Relaxed structures: amorphous Hf51Ti33Y16 oxide

A learned potential made each cell by melting and quenching, and DFT then relaxed it at 0 K.

A cell of the glass, with its volume free (Hf17O65Ti11Y6), relaxed in r2SCAN+rVV10:
99
Lattice="10.6615 0 0 0 10.6615 0 0 0 10.6615" pbc="T T T"
O 6.279 10.038 0.081
Hf 10.349 4.186 0.3
Y 4.05 9.433 0.412
O 9.385 2.547 0.597
O 1.552 3.075 0.582
Y 5.789 4.021 0.965
O 8.99 0.014 1.172
O 3.632 4.928 1.166
O 7.113 7.497 1.186
Ti 7.54 9.353 1.248
Ti 2.386 1.66 1.437
O 10.642 7.366 1.441
O 6.867 2.129 1.51
O 4.142 2.357 1.468
O 2.182 8.712 1.593
Hf 10.586 9.47 1.71
Hf 8.839 6.572 1.991
O 10.104 4.765 2.229
O 1.132 0.411 2.262
O 7.412 4.999 2.264
O 4.005 10.534 2.466
Y 8.798 1.861 2.58
Hf 5.404 1.385 2.71
O 6.877 10.543 2.677
O 8.859 8.651 2.822
O 5.118 5.839 3.233
O 2.511 2.35 3.281
Y 3.351 4.473 3.302
Hf 2.533 9.505 3.389
O 5.393 3.372 3.517
O 0.586 8.988 3.759
Ti 6.696 4.663 3.875
O 10.518 2.703 4.005
O 1.515 5.639 3.995
O 9.15 6.411 4.011
O 5.828 8.566 3.954
O 8.121 3.449 4.346
Hf 10.363 4.828 4.316
O 3.184 7.795 4.267
Ti 5.002 7.116 4.53
O 8.641 0.759 4.678
O 5.761 1.078 4.691
Ti 1.429 1.976 4.697
Hf 7.001 10.061 4.668
Hf 9.807 8.203 4.84
O 2.089 0.154 5.042
O 6.723 5.979 5.173
O 2.067 3.41 5.491
O 3.659 5.527 5.488
Ti 2.104 6.613 5.513
Ti 9.044 2.374 5.696
O 8.035 8.575 5.652
O 0.157 6.772 5.855
O 9.81 4.381 6.214
O 0.094 1.771 6.429
O 5.191 7.557 6.379
Hf 5.871 1.761 6.599
O 2.384 8.321 6.646
Ti 1.542 9.952 6.629
O 6.181 10.269 6.609
O 10.471 9.423 6.652
Hf 7.106 7.123 6.772
O 3.869 1.869 6.864
O 5.466 3.777 6.914
Hf 3.371 3.985 6.949
O 7.853 2.194 6.971
O 1.79 5.516 7.156
Hf 10.541 5.701 7.756
O 1.836 0.396 8.015
O 7.254 5.54 8.017
O 8.864 7.336 8.03
Y 3.91 7.574 8.13
Ti 0.432 2.081 8.218
Ti 6.216 9.953 8.43
O 2.209 2.947 8.525
O 3.952 5.285 8.489
O 5.793 1.165 8.608
O 6.257 8.016 8.583
O 8.003 10.199 8.596
Ti 5.965 4.41 8.711
O 0.536 7.53 8.71
Hf 3.658 1.268 8.837
O 10.349 3.787 8.767
Hf 9.833 9.213 8.809
O 4.24 9.818 8.81
O 10.08 0.882 9.031
O 4.452 3.095 9.652
O 7.033 3.377 9.687
Hf 7.553 6.856 9.795
Y 7.969 1.434 9.983
Hf 2.912 4.377 10.123
O 1.172 5.481 10.119
O 5.923 5.665 10.165
O 3.279 7.582 10.184
O 8.688 8.54 10.407
O 0.486 9.392 10.392
O 2.918 0.625 10.634
O 8.969 5.684 10.643
Hf 1.336 7.497 10.583

A cell of the glass, with its volume free (Hf18O67Ti11Y6), relaxed in r2SCAN+rVV10:
102
Lattice="10.7625 0 0 0 10.7625 0 0 0 10.7625" pbc="T T T"
O 7.008 9.533 0.008
O 9.095 4.873 0.076
Hf 2.22 5.334 0.264
O 9.512 0.035 0.521
Y 5.871 0.989 0.607
O 3.713 0.473 0.657
O 5.353 3.093 0.689
O 10.408 2.39 0.774
O 8.134 7.375 0.897
O 6.51 5.349 0.992
O 4.847 7.969 1.15
Y 2.098 1.866 1.184
O 10.433 8.296 1.159
Ti 3.373 9.512 1.235
O 1.478 10.285 1.441
Hf 8.499 9.251 1.497
O 3.497 5.516 1.731
Hf 9.763 4.158 1.761
O 0.903 4.695 1.759
O 7.583 0.459 2.18
Ti 9.692 1.123 2.155
Hf 5.219 4.386 2.268
O 5.086 10.106 2.454
O 3.536 2.88 2.638
O 8.887 2.633 2.833
Ti 5.32 8.1 2.931
O 2.913 8.662 2.917
O 7.076 8.687 2.947
Hf 0.808 8.904 2.859
O 0.571 1.579 2.971
O 9.804 10.114 2.99
O 5.611 6.318 3.327
O 6.561 3.537 3.416
O 9.184 5.117 3.536
O 0.661 7.006 3.54
Ti 6.509 10.613 3.518
Y 2.283 5.065 3.607
O 5.529 1.177 4.226
Ti 4.137 2.32 4.391
O 4.266 4.266 4.493
O 2.673 1.369 4.605
Hf 8.126 3.601 4.6
O 1.129 9.82 4.624
Hf 0.737 1.01 4.874
O 3.19 6.559 4.862
O 5.152 8.461 4.898
Hf 10.316 6.152 4.965
O 0.77 4.482 5.081
O 7.561 10.17 5.077
O 9.764 2.185 5.312
Hf 5.055 6.024 5.28
Y 2.789 8.579 5.452
O 6.86 4.944 5.73
O 8.86 7.356 5.852
O 7.173 2.458 6.116
Ti 6.633 8.925 6.097
O 9.315 4.693 6.255
O 0.719 7.42 6.284
O 4.481 2.285 6.534
Y 8.486 0.85 6.661
O 1.276 1.997 6.681
Ti 0.01 3.494 6.737
O 10.486 10.535 6.706
O 6.137 7.082 6.847
O 3.159 10.371 6.878
O 5.821 10.202 7.04
Ti 6.047 3.582 7.097
O 4.619 5.007 7.104
Hf 8.003 6.027 7.288
O 3.228 7.47 7.378
Hf 9.974 8.58 7.373
O 7.934 9.006 7.507
Ti 4.433 0.758 7.643
O 1.166 4.622 7.687
Hf 1.483 0.272 7.848
O 9.819 2.515 8.067
Hf 1.449 6.641 8.126
O 9.965 6.576 8.145
O 7.407 4.298 8.209
Y 3.15 3.579 8.312
Ti 4.662 6.735 8.285
O 1.113 8.964 8.348
O 3.036 1.351 8.67
O 8.161 0.399 8.784
O 5.367 3.055 8.766
Ti 6.761 9.834 8.955
O 5.484 8.231 9.083
O 5.489 0.36 9.245
O 3.025 5.772 9.159
O 7.721 6.707 9.221
O 9.678 8.756 9.463
O 0.628 0.554 9.64
O 5.386 5.699 9.638
Hf 9.425 1.598 9.83
O 0.808 6.581 10.138
Hf 6.662 4.036 10.171
Hf 9.501 6.804 10.238
O 2.344 3.481 10.421
Hf 0.648 9.404 10.43
O 7.735 2.353 10.59
O 2.553 8.665 10.627
Hf 6.324 7.187 10.733

A cell of the glass, with its volume free (Hf17O65Ti11Y6), relaxed in r2SCAN+rVV10:
99
Lattice="10.7571 0 0 0 10.7571 0 0 0 10.7571" pbc="T T T"
O 6.449 5.339 0.182
O 6.525 9.744 0.336
O 9.381 8.189 0.622
O 1.232 9.03 0.633
O 6.705 2.504 0.686
Hf 2.733 0.021 0.955
O 0.779 0.818 1.092
O 3.95 9.19 1.157
O 4.074 1.465 1.281
Ti 2.953 4.98 1.47
O 1.42 6.207 1.53
O 6.192 7.597 1.54
Hf 10.127 6.395 1.559
O 4.69 4.056 1.675
Hf 10.309 9.838 1.696
Ti 5.736 5.823 1.808
O 9.915 4.343 1.881
O 9.196 1.287 1.999
Ti 5.616 2.11 2.072
O 3.9 6.456 2.09
Ti 6.422 9.29 2.226
Hf 2.353 7.968 2.256
Y 0.232 2.53 2.533
O 6.436 0.478 2.604
O 2.156 3.773 2.655
O 0.163 8.094 2.746
O 8.232 9.497 2.821
O 2.21 9.958 2.948
O 7.307 2.696 3.236
O 8.993 6.362 3.171
Ti 8.231 0.708 3.3
Hf 8.485 4.378 3.302
O 6.611 5.377 3.311
O 5.193 9.132 3.525
O 10.341 10.593 3.698
O 4.705 2.158 3.913
O 1.78 1.625 4.016
Ti 3.051 2.864 4.027
O 10.116 3.561 4.346
O 2.663 7.495 4.271
Y 9.364 8.199 4.497
Hf 1.328 10.476 4.751
O 8.403 1.232 5.093
O 7.207 7.525 5.089
Hf 4.546 8.56 5.23
Y 6.47 2.521 5.258
O 8.032 4.491 5.374
O 5.451 4.335 5.512
Ti 6.652 5.864 5.498
O 10.675 6.4 5.626
O 0.396 8.927 5.632
O 2.837 3.513 5.709
O 4.844 6.738 5.946
Hf 1.643 7.421 6.014
O 2.848 9.374 5.976
Hf 9.998 4.619 6.089
O 8.67 9.342 6.273
O 1.368 0.717 6.632
O 5.556 9.605 6.563
Hf 4.108 4.906 6.83
Hf 8.473 0.388 6.93
O 6.657 1.277 6.999
O 2.393 5.835 7.099
O 0.553 3.689 7.207
O 7.018 6.033 7.308
Y 7.11 8.249 7.305
Hf 2.192 2.438 7.415
O 3.729 0.845 7.465
O 9.251 4.95 7.981
Hf 2.344 10.053 7.996
Ti 5.357 0.322 8.069
O 3.844 3.327 8.098
O 1.996 8.028 8.106
O 9.36 1.442 8.345
O 4.575 5.651 8.64
O 0.36 10.023 8.632
O 7.464 10.191 8.607
O 8.795 7.829 8.855
O 4.428 9.579 9.013
O 7.194 3.737 9.079
Ti 2.848 6.226 9.101
O 1.233 2.604 9.243
Hf 10.61 4.217 9.244
Hf 7.703 5.787 9.303
O 5.744 1.469 9.39
O 0.995 5.892 9.404
Y 0.147 8.006 9.512
O 6.505 7.68 9.57
O 2.299 0.34 9.776
Hf 0.146 0.955 9.792
Hf 7.809 2.038 9.809
Y 5.036 3.646 10.021
Ti 8.022 9.132 10.109
O 3.508 7.39 10.287
O 9.681 2.735 10.397
Ti 4.983 8.503 10.384
O 2.993 4.696 10.463
O 9.394 5.663 10.458
O 9.275 10.549 10.621

A cell of the glass, with its volume free (Hf17O65Ti11Y6), relaxed in r2SCAN+rVV10:
99
Lattice="10.5789 0 0 0 10.5789 0 0 0 10.5789" pbc="T T T"
O 5.921 4.293 0.028
Hf 8.364 9.015 0.18
O 2.668 8.433 0.347
Hf 5.271 0.83 0.444
O 1.532 6.137 0.409
Hf 0.135 1.676 0.486
Hf 7.702 3.01 0.504
O 8.902 6.947 0.505
Hf 4.658 8.132 0.455
Hf 7.028 5.932 0.669
Y 2.345 4.123 0.87
Ti 1.153 9.336 0.896
O 4.855 6.274 1.131
O 9.912 10.353 1.119
Ti 10.452 6.333 1.371
O 6.593 1.772 1.742
O 5.179 9.645 1.745
O 1.573 2.176 1.807
O 9.216 2.257 1.809
O 7.874 4.498 1.844
O 0.206 4.58 1.753
O 0.513 7.986 2.129
O 7.929 9.005 2.134
O 4.138 1.408 2.213
O 1.757 10.056 2.506
O 6.734 6.644 2.702
Y 8.379 0.49 2.909
O 5.516 3.987 2.926
O 2.96 4.884 3.061
O 9.406 6.418 3.058
Hf 4.834 5.852 3.202
Ti 5.441 2.291 3.256
O 4.067 7.745 3.313
Hf 2.454 1.205 3.394
Y 9.388 4.067 3.397
Ti 8.101 7.624 3.437
Ti 4.987 9.217 3.575
Ti 0.571 8.985 3.778
O 6.767 1.387 4.238
O 9.377 9.229 4.182
O 1.327 2.612 4.42
O 6.588 8.99 4.411
O 3.738 10.288 4.433
O 9.323 2.066 4.578
O 3.99 2.336 4.583
Ti 2.063 4.289 4.556
O 0.509 5.14 4.75
O 1.008 0.023 4.75
O 7.651 4.041 5.112
O 1.394 8.073 5.087
O 5.318 5.856 5.188
O 8.255 6.986 5.301
Ti 7.723 2.282 5.707
Hf 0.207 1.541 6.027
Hf 2.568 9.601 6.038
O 3.035 4.581 6.085
Y 7.983 9.059 6.196
Ti 4.29 1.738 6.34
O 2.318 1.102 6.415
Hf 7.158 5.611 6.371
Y 0.027 6.494 6.414
O 4.033 8.194 6.355
O 8.717 0.625 6.488
O 6.064 1.866 6.659
Hf 4.287 6.236 6.904
O 0.463 3.311 7.022
O 10.001 8.498 7.057
O 4.216 0 7.168
O 6.285 7.337 7.23
O 8.888 5.418 7.314
O 2.277 6.369 7.419
O 8.296 2.827 7.474
O 5.604 4.796 7.741
O 3.663 2.738 7.792
O 6.77 9.967 7.767
O 0.414 0.676 7.881
Hf 2.039 4.234 7.955
Hf 5.127 8.937 7.989
O 2.009 9.117 8.02
Ti 0.096 9.527 8.373
Hf 7.779 0.986 8.482
Hf 9.588 3.983 8.592
O 0.496 5.498 8.617
Y 2.705 0.871 8.767
O 4.117 7.383 9.024
O 9.03 9.985 9.066
Ti 4.985 3.63 9.206
Hf 1.992 7.167 9.329
O 3.36 4.74 9.43
O 6.342 2.138 9.494
O 1.071 3.076 9.698
O 4.524 9.983 9.734
O 9.117 2.16 9.776
O 8.291 4.665 9.929
O 0.313 8.332 9.894
O 3.934 2.225 10.267
O 1.401 0.236 10.352
O 6.605 7.871 10.354
O 7.166 0.056 10.497
